Relaxed crystal structures

Ba2P7Br (P21/m), relaxed in r2SCAN+rVV10:
{"group": "P2_1/m", "cell": {"a": 6.321, "b": 6.852, "c": 11.892, "beta": 95.88}, "sites": [["Ba", "2e", 0.0668, 0.25, 0.3521], ["Ba", "2e", 0.2869, 0.25, 0.9544], ["P", "2e", 0.4927, 0.25, 0.551], ["P", "2e", 0.8318, 0.25, 0.5931], ["P", "2e", 0.8327, 0.25, 0.7769], ["P", "4f", 0.3587, 0.0789, 0.6867], ["P", "4f", 0.3738, 0.5046, 0.1961], ["Br", "2e", 0.8457, 0.25, 0.0854]]}

CsBaP7 (P21/m), relaxed in r2SCAN+rVV10:
{"group": "P2_1/m", "cell": {"a": 6.248, "b": 6.891, "c": 12.474, "beta": 91.32}, "sites": [["Ba", "2e", 0.0999, 0.25, 0.3696], ["Cs", "2e", 0.2385, 0.25, 0.9675], ["P", "2e", 0.487, 0.25, 0.5575], ["P", "2e", 0.8236, 0.25, 0.5939], ["P", "2e", 0.8058, 0.25, 0.7699], ["P", "4f", 0.3365, 0.0812, 0.69], ["P", "4f", 0.4027, 0.5032, 0.2043]]}

BaAu2P4 (Fddd), relaxed in r2SCAN+rVV10:
{"group": "Fddd", "origin": 2, "cell": {"a": 5.845, "b": 9.958, "c": 22.548}, "sites": [["Ba", "8b", 0.625, 0.125, 0.125], ["Au", "16g", 0.375, 0.875, 0.0465], ["P", "32h", -0.0001, 0.959, 0.0458]]}

BaAu2P4 (Fddd), relaxed in r2SCAN+rVV10:
{"group": "Fddd", "origin": 2, "cell": {"a": 6.494, "b": 8.931, "c": 21.872}, "sites": [["Ba", "8b", 0.625, 0.125, 0.125], ["Au", "16g", 0.375, 0.875, 0.0389], ["P", "32h", 0.0636, 0.0102, 0.0469]]}

BaAg2P4 (Fddd), relaxed in r2SCAN+rVV10:
{"group": "Fddd", "origin": 2, "cell": {"a": 6.725, "b": 8.486, "c": 22.075}, "sites": [["Ba", "8b", 0.625, 0.125, 0.125], ["Ag", "16g", 0.375, 0.875, 0.0336], ["P", "32h", 0.0598, 0.0063, 0.0469]]}

BaAg2P4 (Fddd), relaxed in r2SCAN+rVV10:
{"group": "Fddd", "origin": 2, "cell": {"a": 5.622, "b": 20.348, "c": 10.556}, "sites": [["Ba", "8a", 0.125, 0.125, 0.125], ["Ag", "16f", 0.375, 0.2517, 0.375], ["P", "32h", 0.0438, 0.1731, 0.4346]]}

Ba2As3P4Br (P21/m), relaxed in r2SCAN+rVV10:
{"group": "P2_1/m", "cell": {"a": 6.455, "b": 6.981, "c": 12.105, "beta": 96.32}, "sites": [["Ba", "2e", 0.0655, 0.25, 0.3502], ["Ba", "2e", 0.2774, 0.25, 0.9481], ["P", "2e", 0.4727, 0.25, 0.5512], ["As", "2e", 0.8263, 0.25, 0.5881], ["P", "2e", 0.8323, 0.25, 0.7778], ["P", "4f", 0.3454, 0.0833, 0.6846], ["As", "4f", 0.3789, 0.4961, 0.1939], ["Br", "2e", 0.8567, 0.25, 0.0862]]}

Ba2AuP7 (P21/m), relaxed in r2SCAN+rVV10:
{"group": "P2_1/m", "cell": {"a": 6.284, "b": 6.864, "c": 11.719, "beta": 95.26}, "sites": [["Ba", "2e", 0.0678, 0.25, 0.3498], ["Ba", "2e", 0.2738, 0.25, 0.9572], ["P", "2e", 0.4907, 0.25, 0.5523], ["P", "2e", 0.8307, 0.25, 0.5947], ["P", "2e", 0.829, 0.25, 0.7811], ["P", "4f", 0.3539, 0.0783, 0.6901], ["P", "4f", 0.3793, 0.505, 0.1911], ["Au", "2e", 0.8191, 0.25, 0.0857]]}

Ba2Sb2P5Br (P21/m), relaxed in r2SCAN+rVV10:
{"group": "P2_1/m", "cell": {"a": 6.614, "b": 7.349, "c": 12.11, "beta": 96.42}, "sites": [["Ba", "2e", 0.0582, 0.25, 0.3655], ["Ba", "2e", 0.2532, 0.25, 0.9353], ["P", "2e", 0.4753, 0.25, 0.545], ["P", "2e", 0.8016, 0.25, 0.5839], ["P", "2e", 0.8347, 0.25, 0.7634], ["P", "4f", 0.3265, 0.0924, 0.6708], ["Sb", "4f", 0.3843, 0.4871, 0.197], ["Br", "2e", 0.878, 0.25, 0.0952]]}
